Relaxed structures: P4/nmm NdSF(001) on P63/mmc WSe2(0001)

3 cells of NdSF(001) on 5 of WSe2(0001), with [110] along [1-100]; the film is strained by +2.8% and −1.1% in the plane and −0.8% along its normal. The learned potential PET-MAD placed the film on the substrate, for up to three pairs of terminations. DFT then relaxed up to 6 Å on each side of the interface, with the rest of the substrate held and the rest of the film rigid, and the same atoms of each slab alone.

The interface (18 F, 18 Nd, 18 S, 40 Se and 20 W atoms), relaxed in r2SCAN+rVV10:
114
Lattice="0 5.7146 0 -8.2483 -2.8573 0 0 0 60.48" pbc="T T F"
Se -6.592 -1.912 7.582
Se -8.242 0.946 7.582
Se -4.942 0.946 7.582
Se -1.643 0.946 7.582
Se -3.293 3.803 7.582
W -8.245 -0.959 9.246
W -4.945 -0.959 9.246
W -6.595 1.898 9.246
W -3.296 1.898 9.246
W -1.646 4.755 9.246
Se -6.595 -1.912 10.906
Se -8.245 0.945 10.906
Se -4.945 0.945 10.906
Se -1.646 0.945 10.906
Se -3.296 3.802 10.906
Se -4.949 -0.952 14.222
Se -6.599 1.905 14.222
Se -3.299 1.905 14.222
Se 0 1.905 14.222
Se -1.65 4.762 14.222
W -6.599 -1.905 15.888
W -4.949 0.952 15.888
W -1.65 0.952 15.888
W -3.299 3.81 15.888
W 0 3.81 15.888
Se -4.949 -0.952 17.554
Se -6.599 1.905 17.554
Se -3.299 1.905 17.554
Se 0 1.905 17.554
Se -1.65 4.762 17.554
Se -6.599 -1.905 20.764
Se -4.949 0.952 20.764
Se -1.65 0.952 20.764
Se -3.299 3.81 20.764
Se 0 3.81 20.764
W -4.949 -0.952 22.43
W -6.599 1.905 22.43
W -3.299 1.905 22.43
W 0 1.905 22.43
W -1.65 4.762 22.43
Se -6.599 -1.905 24.096
Se -4.949 0.952 24.096
Se -1.65 0.952 24.096
Se -3.299 3.81 24.096
Se 0 3.81 24.096
Se -4.958 -0.961 27.345
Se -6.608 1.89 27.346
Se -3.306 1.898 27.346
Se -0.007 1.888 27.346
Se -1.655 4.751 27.345
W -6.604 -1.921 29.012
W -4.957 0.945 29.01
W -1.659 0.94 29.012
W -3.307 3.806 29.009
W -0.009 3.792 29.012
Se -4.958 -0.956 30.676
Se -6.611 1.884 30.677
Se -3.307 1.907 30.674
Se -0.006 1.879 30.677
Se -1.655 4.75 30.677
S -3.035 0.38 33.955
S -5.783 3.256 33.96
S -0.285 3.274 33.963
Nd -5.784 0.394 34.864
Nd -0.285 0.392 34.862
Nd -3.035 3.254 34.864
F -7.16 -1.033 36.423
F -4.409 -1.035 36.427
F -7.156 1.825 36.428
F -4.409 1.821 36.422
F -1.659 1.822 36.42
F -1.662 4.681 36.43
Nd -3.034 0.394 37.976
Nd -5.784 3.251 37.975
Nd -0.285 3.252 37.975
S -5.784 0.394 38.817
S -0.285 0.394 38.817
S -3.034 3.251 38.817
S -3.034 0.393 40.868
S -5.784 3.251 40.868
S -0.285 3.251 40.868
Nd -5.785 0.393 41.707
Nd -0.286 0.393 41.707
Nd -3.035 3.251 41.707
F -7.159 -1.036 43.265
F -4.41 -1.034 43.266
F -7.159 1.823 43.266
F -4.41 1.821 43.265
F -1.661 1.823 43.266
F -1.66 4.679 43.265
Nd -3.035 0.395 44.824
Nd -5.784 3.252 44.824
Nd -0.285 3.252 44.824
S -5.784 0.394 45.663
S -0.285 0.394 45.663
S -3.034 3.251 45.663
S -3.034 0.393 47.714
S -5.784 3.251 47.714
S -0.285 3.251 47.714
Nd -5.785 0.391 48.597
Nd -0.286 0.391 48.597
Nd -3.036 3.249 48.597
F -7.152 -1.042 50.226
F -4.406 -1.039 50.226
F -7.155 1.818 50.226
F -4.402 1.816 50.226
F -1.656 1.818 50.226
F -1.653 4.673 50.226
Nd -3.031 0.384 51.873
Nd -5.781 3.242 51.873
Nd -0.282 3.242 51.873
S -5.779 0.389 52.811
S -0.28 0.389 52.811
S -3.029 3.246 52.811

The strained slab of P4/nmm NdSF(001) alone (18 F, 18 Nd and 18 S atoms), relaxed in r2SCAN+rVV10:
54
Lattice="0 5.7146 0 -8.2483 -2.8573 0 0 0 33.6" pbc="T T F"
S -3.034 0.387 7.461
S -5.784 3.244 7.461
S -0.285 3.244 7.461
Nd -5.784 0.386 8.389
Nd -0.285 0.386 8.389
Nd -3.034 3.244 8.389
F -7.157 -1.044 9.952
F -4.41 -1.044 9.952
F -7.159 1.814 9.952
F -4.407 1.814 9.952
F -1.661 1.814 9.952
F -1.658 4.671 9.952
Nd -3.034 0.384 11.507
Nd -5.783 3.241 11.507
Nd -0.285 3.241 11.507
S -5.784 0.383 12.351
S -0.285 0.384 12.351
S -3.034 3.241 12.351
S -3.034 0.383 14.403
S -5.783 3.24 14.403
S -0.284 3.24 14.403
Nd -5.784 0.383 15.241
Nd -0.286 0.383 15.241
Nd -3.035 3.24 15.241
F -7.159 -1.046 16.799
F -4.41 -1.045 16.801
F -7.159 1.813 16.801
F -4.409 1.811 16.799
F -1.66 1.812 16.801
F -1.66 4.668 16.799
Nd -3.034 0.385 18.359
Nd -5.784 3.242 18.359
Nd -0.285 3.242 18.359
S -5.784 0.383 19.197
S -0.285 0.384 19.197
S -3.034 3.241 19.197
S -3.034 0.383 21.249
S -5.783 3.24 21.249
S -0.284 3.24 21.249
Nd -5.785 0.381 22.131
Nd -0.286 0.381 22.131
Nd -3.035 3.238 22.131
F -7.151 -1.052 23.76
F -4.405 -1.05 23.76
F -7.155 1.808 23.76
F -4.402 1.805 23.76
F -1.656 1.808 23.76
F -1.653 4.663 23.76
Nd -3.031 0.374 25.407
Nd -5.78 3.231 25.407
Nd -0.281 3.231 25.407
S -5.778 0.379 26.345
S -0.279 0.379 26.345
S -3.029 3.236 26.345
